Relaxed structures: P63mc ZnO(10-10) on Pnma BaCO3(001)

2 cells of ZnO(10-10) on 1 of BaCO3(001), with [0001] along [010]; the film is strained by +2.3% and −3.0% in the plane and +0.6% along its normal. The learned potential PET-MAD placed the film on the substrate, for up to three pairs of terminations. DFT then relaxed up to 6 Å on each side of the interface, with the rest of the substrate held and the rest of the film rigid, and the same atoms of each slab alone.

The interface (10 Ba, 10 C, 62 O and 32 Zn atoms), relaxed in r2SCAN+rVV10:
114
Lattice="5.3228 0 0 0 6.2714 0 0 0 57.6" pbc="T T F"
O 3.989 0.773 7.238
Ba 1.331 1.686 7.338
O 2.867 3.624 8.104
O 5.113 3.614 8.109
C 3.991 0.594 8.5
C 3.989 3.666 8.727
O 2.879 0.542 9.165
O 5.107 0.532 9.159
O 3.988 3.779 10.023
Ba 1.329 4.746 10.138
Ba 3.993 1.553 11.605
O 1.33 2.549 11.76
O 0.21 5.743 12.505
O 2.452 5.743 12.505
C 1.331 2.607 13.047
C 1.331 5.742 13.153
O 0.21 2.607 13.695
O 2.452 2.607 13.695
O 1.331 5.693 14.446
Ba 3.992 4.678 14.581
Ba 1.331 1.594 16.077
O 3.992 0.578 16.213
O 2.871 3.664 16.964
O 5.113 3.664 16.964
C 3.992 0.529 17.506
C 3.992 3.665 17.612
O 2.871 0.528 18.154
O 5.113 0.528 18.154
O 3.992 3.714 18.906
Ba 1.331 4.729 19.041
Ba 3.992 1.542 20.537
O 1.331 2.558 20.672
O 0.21 5.743 21.423
O 2.452 5.743 21.423
C 1.331 2.607 21.965
C 1.331 5.742 22.072
O 0.21 2.607 22.614
O 2.452 2.607 22.614
O 1.33 5.69 23.36
Ba 3.986 4.698 23.529
Ba 1.358 1.568 24.992
O 3.867 0.46 25.421
O 5.091 3.588 25.804
O 2.876 3.546 25.867
C 4.001 3.576 26.492
C 4.16 0.5 26.689
O 0.047 0.645 27.062
O 3.22 0.392 27.565
O 4.045 3.673 27.774
Ba 1.312 4.713 27.754
Zn 3.542 0.175 29.659
O 1.65 3.26 29.815
Zn 3.564 3.253 29.811
O 1.641 6.267 29.84
Zn 0.982 1.625 30.584
O 4.322 1.678 30.606
O 4.316 4.867 30.598
Zn 0.957 4.778 30.858
O 1.668 1.66 32.489
Zn 3.631 1.666 32.483
Zn 3.654 4.822 32.494
O 1.699 4.789 32.633
Zn 0.992 0.126 33.488
O 4.341 0.114 33.464
Zn 0.985 3.187 33.492
O 4.333 3.236 33.451
O 1.693 0.098 35.314
Zn 3.671 0.094 35.32
O 1.693 3.234 35.314
Zn 3.671 3.23 35.32
Zn 1.01 1.664 36.286
O 4.354 1.665 36.292
Zn 1.01 4.799 36.286
O 4.354 4.8 36.292
O 1.693 1.666 38.13
Zn 3.671 1.662 38.136
O 1.693 4.802 38.13
Zn 3.671 4.798 38.136
Zn 1.01 0.096 39.101
O 4.354 0.097 39.108
Zn 1.01 3.231 39.101
O 4.354 3.233 39.108
O 1.693 0.098 40.945
O 1.693 3.234 40.945
Zn 3.671 0.094 40.952
Zn 3.671 3.23 40.952
Zn 1.01 1.664 41.917
O 4.354 1.665 41.923
Zn 1.01 4.799 41.917
O 4.354 4.8 41.923
O 1.693 1.666 43.761
Zn 3.671 1.662 43.767
O 1.693 4.802 43.761
Zn 3.671 4.798 43.767
Zn 1.01 0.096 44.733
O 4.354 0.097 44.739
Zn 1.01 3.231 44.733
O 4.354 3.233 44.739
O 1.711 0.1 46.564
Zn 3.69 0.097 46.602
O 1.711 3.236 46.564
Zn 3.69 3.233 46.602
Zn 0.992 1.668 47.477
Zn 0.992 4.803 47.477
O 4.357 1.666 47.564
O 4.357 4.801 47.564
O 1.697 1.672 49.363
O 1.697 4.808 49.363
Zn 3.659 1.668 49.497
Zn 3.659 4.804 49.497
Zn 0.803 0.104 49.994
Zn 0.803 3.24 49.994
O 4.33 0.1 50.342
O 4.33 3.236 50.342

The slab of Pnma BaCO3(001) alone (10 Ba, 10 C and 30 O atoms), relaxed in r2SCAN+rVV10:
50
Lattice="5.3228 0 0 0 6.2714 0 0 0 34.56" pbc="T T F"
O 3.989 0.773 6.96
Ba 1.331 1.686 7.059
O 2.867 3.624 7.826
O 5.113 3.614 7.83
C 3.991 0.594 8.221
C 3.989 3.666 8.449
O 2.879 0.542 8.887
O 5.107 0.532 8.881
O 3.988 3.779 9.745
Ba 1.329 4.746 9.859
Ba 3.993 1.553 11.326
O 1.33 2.549 11.481
O 0.21 5.743 12.226
O 2.452 5.743 12.226
C 1.331 2.607 12.768
C 1.331 5.742 12.874
O 0.21 2.607 13.416
O 2.452 2.607 13.416
O 1.331 5.693 14.168
Ba 3.992 4.678 14.303
Ba 1.331 1.594 15.799
O 3.992 0.578 15.934
O 2.871 3.664 16.685
O 5.113 3.664 16.685
C 3.992 0.529 17.227
C 3.992 3.665 17.334
O 2.871 0.528 17.876
O 5.113 0.528 17.876
O 3.992 3.714 18.627
Ba 1.331 4.729 18.762
Ba 3.992 1.542 20.258
O 1.331 2.558 20.393
O 0.21 5.743 21.145
O 2.452 5.743 21.145
C 1.331 2.607 21.687
C 1.331 5.742 21.793
O 0.21 2.607 22.335
O 2.452 2.607 22.335
O 1.331 5.687 23.08
Ba 3.992 4.688 23.234
Ba 1.33 1.606 24.71
O 3.991 0.63 24.823
O 2.876 3.682 25.659
O 5.109 3.68 25.659
C 3.991 0.527 26.121
C 3.992 3.73 26.322
O 2.868 0.486 26.743
O 5.116 0.483 26.741
Ba 1.331 4.809 27.503
O 3.992 3.887 27.587

The strained slab of P63mc ZnO(10-10) alone (32 O and 32 Zn atoms), relaxed in r2SCAN+rVV10:
64
Lattice="5.3228 0 0 0 6.2714 0 0 0 34.56" pbc="T T F"
O 1.667 0.088 6.964
O 1.668 3.224 6.964
Zn 3.463 0.092 7.313
Zn 3.463 3.228 7.312
Zn 0.996 1.657 7.809
Zn 0.996 4.792 7.809
O 4.356 1.66 7.945
O 4.356 4.795 7.945
O 1.692 1.654 9.742
O 1.692 4.789 9.743
Zn 3.65 1.655 9.831
Zn 3.65 4.791 9.831
Zn 1.025 0.085 10.706
O 4.368 0.087 10.743
Zn 1.025 3.221 10.706
O 4.369 3.223 10.743
O 1.69 0.086 12.569
Zn 3.669 0.082 12.575
O 1.69 3.222 12.569
Zn 3.669 3.218 12.575
Zn 1.008 1.652 13.54
O 4.351 1.653 13.547
Zn 1.008 4.787 13.54
O 4.351 4.788 13.547
O 1.69 1.654 15.384
Zn 3.669 1.65 15.39
O 1.69 4.79 15.384
Zn 3.669 4.786 15.39
Zn 1.008 0.084 16.356
O 4.351 0.085 16.362
Zn 1.008 3.22 16.356
O 4.351 3.221 16.362
O 1.69 0.086 18.2
Zn 3.669 0.082 18.206
O 1.69 3.222 18.2
Zn 3.669 3.218 18.206
Zn 1.008 1.652 19.171
O 4.351 1.653 19.178
Zn 1.008 4.787 19.171
O 4.351 4.788 19.178
O 1.69 1.654 21.015
Zn 3.669 1.65 21.022
O 1.69 4.79 21.015
Zn 3.669 4.786 21.022
Zn 1.008 0.084 21.987
O 4.351 0.085 21.993
Zn 1.008 3.22 21.987
O 4.351 3.221 21.993
O 1.708 0.088 23.819
O 1.708 3.224 23.819
Zn 3.688 0.085 23.856
Zn 3.688 3.221 23.856
Zn 0.99 1.656 24.731
Zn 0.99 4.792 24.731
O 4.355 1.654 24.818
O 4.355 4.79 24.818
O 1.695 1.66 26.617
O 1.695 4.796 26.617
Zn 3.657 1.656 26.751
Zn 3.657 4.792 26.751
Zn 0.8 0.092 27.249
Zn 0.8 3.228 27.249
O 4.328 0.089 27.596
O 4.328 3.224 27.596
